Relaxed point defects in Al5Tm3O12 (Pm)

Each is one defect in a periodic cell, named by the atoms that it adds and removes. Nearby atoms may have rearranged, and its site needn't be the most stable one. Unless it was free, the lattice is the bulk crystal's, which may come from another functional.

One interstitial H atom (Al5HO12Tm3, net moment 1 μB), relaxed in r2SCAN with the lattice free:
21
Lattice="-0.0396 0.0634 5.0845 5.2837 0.0298 -0.0147 0.0441 7.3905 0.0931" pbc="T T T"
Tm 4.969 3.724 0.088
Al 0.466 0.507 0.251
O 2.358 7.365 0.541
O 1.042 2.128 0.991
O 1.123 5.008 1.059
O 3.748 5.196 1.484
O 3.695 2.156 1.6
O 5.204 7.443 2.041
Tm 2.346 3.71 2.497
Al 0.07 5.548 2.496
Al 0.014 1.825 2.65
Tm 2.988 7.366 2.667
O 0.132 3.654 3.044
O 1.646 1.516 3.549
O 1.671 5.783 3.464
O 4.189 5.869 4.003
O 4.342 1.477 4.226
O 2.792 3.685 4.642
H 4.916 6.544 4.608
Al 2.693 1.876 5.087
Al 2.509 5.575 5.106
